Relaxed structures from a DFT study of CH2 adsorbed on Ir(111)

They can include metastable forms and reference structures, such as a clean host or a free molecule. Learned potentials proposed many of the starting structures, and made any amorphous part.

A slab (CH2Ir96), relaxed in rev-vdW-DF2 with the first 64 atoms held:
99
Lattice="10.9144 0 0 -5.4572 9.4522 0 0 0 27.5" pbc="T T F"
Ir 1.364 0.788 6
Ir 4.093 0.788 6
Ir 6.822 0.788 6
Ir 9.55 0.788 6
Ir 0 3.151 6
Ir 2.729 3.151 6
Ir 5.457 3.151 6
Ir 8.186 3.151 6
Ir -1.364 5.514 6
Ir 1.364 5.514 6
Ir 4.093 5.514 6
Ir 6.822 5.514 6
Ir -2.729 7.877 6
Ir 0 7.877 6
Ir 2.729 7.877 6
Ir 5.457 7.877 6
Ir 0 0 8.228
Ir 2.729 0 8.228
Ir 5.457 0 8.228
Ir 8.186 0 8.228
Ir -1.364 2.363 8.228
Ir 1.364 2.363 8.228
Ir 4.093 2.363 8.228
Ir 6.822 2.363 8.228
Ir -2.729 4.726 8.228
Ir 0 4.726 8.228
Ir 2.729 4.726 8.228
Ir 5.457 4.726 8.228
Ir -4.093 7.089 8.228
Ir -1.364 7.089 8.228
Ir 1.364 7.089 8.228
Ir 4.093 7.089 8.228
Ir 0 1.575 10.456
Ir 2.729 1.575 10.456
Ir 5.457 1.575 10.456
Ir 8.186 1.575 10.456
Ir -1.364 3.938 10.456
Ir 1.364 3.938 10.456
Ir 4.093 3.938 10.456
Ir 6.822 3.938 10.456
Ir -2.729 6.301 10.456
Ir 0 6.301 10.456
Ir 2.729 6.301 10.456
Ir 5.457 6.301 10.456
Ir -4.093 8.665 10.456
Ir -1.364 8.665 10.456
Ir 1.364 8.665 10.456
Ir 4.093 8.665 10.456
Ir 1.364 0.788 12.684
Ir 4.093 0.788 12.684
Ir 6.822 0.788 12.684
Ir 9.55 0.788 12.684
Ir 0 3.151 12.684
Ir 2.729 3.151 12.684
Ir 5.457 3.151 12.684
Ir 8.186 3.151 12.684
Ir -1.364 5.514 12.684
Ir 1.364 5.514 12.684
Ir 4.093 5.514 12.684
Ir 6.822 5.514 12.684
Ir -2.729 7.877 12.684
Ir 0 7.877 12.684
Ir 2.729 7.877 12.684
Ir 5.457 7.877 12.684
Ir 5.467 0.013 14.915
Ir 8.188 0.012 14.912
Ir 1.367 2.353 14.912
Ir 4.096 2.364 14.894
Ir 6.824 2.352 14.915
Ir 9.549 2.358 14.893
Ir 0.003 4.713 14.898
Ir 2.729 4.716 14.899
Ir 5.459 4.717 14.9
Ir 8.191 4.715 14.9
Ir -4.089 7.087 14.896
Ir -1.359 7.087 14.9
Ir 1.367 7.09 14.897
Ir 4.094 7.087 14.903
Ir 5.457 9.45 14.899
Ir -2.72 9.451 14.9
Ir -0.007 1.564 17.081
Ir 2.76 1.558 17.08
Ir -1.355 3.926 17.078
Ir 1.374 3.922 17.083
Ir 4.103 3.927 17.08
Ir 6.827 3.983 17.067
Ir -2.711 6.299 17.083
Ir 0.008 6.274 17.082
Ir 2.744 6.274 17.081
Ir 5.467 6.3 17.08
Ir -1.364 8.645 17.084
Ir 1.378 8.594 17.06
Ir 4.114 8.644 17.088
Ir -4.082 8.659 17.081
Ir 5.473 1.558 17.201
Ir 8.197 1.557 17.198
C 6.838 1.501 18.763
H 6.839 0.582 19.373
H 6.837 2.397 19.404

A slab (CH2Ir96), relaxed in rev-vdW-DF2 with the first 64 atoms held:
99
Lattice="10.9144 0 0 -5.4572 9.4522 0 0 0 27.5" pbc="T T F"
Ir 1.364 0.788 6
Ir 4.093 0.788 6
Ir 6.822 0.788 6
Ir 9.55 0.788 6
Ir 0 3.151 6
Ir 2.729 3.151 6
Ir 5.457 3.151 6
Ir 8.186 3.151 6
Ir -1.364 5.514 6
Ir 1.364 5.514 6
Ir 4.093 5.514 6
Ir 6.822 5.514 6
Ir -2.729 7.877 6
Ir 0 7.877 6
Ir 2.729 7.877 6
Ir 5.457 7.877 6
Ir 0 0 8.228
Ir 2.729 0 8.228
Ir 5.457 0 8.228
Ir 8.186 0 8.228
Ir -1.364 2.363 8.228
Ir 1.364 2.363 8.228
Ir 4.093 2.363 8.228
Ir 6.822 2.363 8.228
Ir -2.729 4.726 8.228
Ir 0 4.726 8.228
Ir 2.729 4.726 8.228
Ir 5.457 4.726 8.228
Ir -4.093 7.089 8.228
Ir -1.364 7.089 8.228
Ir 1.364 7.089 8.228
Ir 4.093 7.089 8.228
Ir 0 1.575 10.456
Ir 2.729 1.575 10.456
Ir 5.457 1.575 10.456
Ir 8.186 1.575 10.456
Ir -1.364 3.938 10.456
Ir 1.364 3.938 10.456
Ir 4.093 3.938 10.456
Ir 6.822 3.938 10.456
Ir -2.729 6.301 10.456
Ir 0 6.301 10.456
Ir 2.729 6.301 10.456
Ir 5.457 6.301 10.456
Ir -4.093 8.665 10.456
Ir -1.364 8.665 10.456
Ir 1.364 8.665 10.456
Ir 4.093 8.665 10.456
Ir 1.364 0.788 12.684
Ir 4.093 0.788 12.684
Ir 6.822 0.788 12.684
Ir 9.55 0.788 12.684
Ir 0 3.151 12.684
Ir 2.729 3.151 12.684
Ir 5.457 3.151 12.684
Ir 8.186 3.151 12.684
Ir -1.364 5.514 12.684
Ir 1.364 5.514 12.684
Ir 4.093 5.514 12.684
Ir 6.822 5.514 12.684
Ir -2.729 7.877 12.684
Ir 0 7.877 12.684
Ir 2.729 7.877 12.684
Ir 5.457 7.877 12.684
Ir 5.464 0.001 14.901
Ir -1.357 2.363 14.89
Ir 1.379 2.367 14.901
Ir 4.101 2.36 14.879
Ir 6.822 2.368 14.901
Ir -2.731 4.733 14.899
Ir 0.012 4.729 14.901
Ir 2.746 4.732 14.906
Ir 5.457 4.733 14.92
Ir -1.364 7.09 14.908
Ir 1.363 7.093 14.877
Ir 4.099 7.072 14.918
Ir 6.816 7.081 14.907
Ir -5.448 9.44 14.9
Ir -2.723 9.447 14.907
Ir 2.738 9.442 14.903
Ir 0.025 1.57 17.08
Ir 2.76 1.591 17.078
Ir 5.465 1.584 17.075
Ir 8.205 1.569 17.076
Ir -1.344 3.933 17.079
Ir 1.342 3.918 17.084
Ir 6.886 3.904 17.086
Ir -2.687 6.299 17.079
Ir 0.04 6.3 17.075
Ir 1.388 8.649 17.076
Ir -4.068 8.674 17.076
Ir -1.341 8.668 17.082
Ir 4.106 8.712 17.082
Ir 4.123 3.918 17.18
Ir 2.732 6.317 17.186
Ir 5.519 6.313 17.328
C 4.033 5.473 18.453
H 6.095 6.603 18.787
H 3.962 5.428 19.546
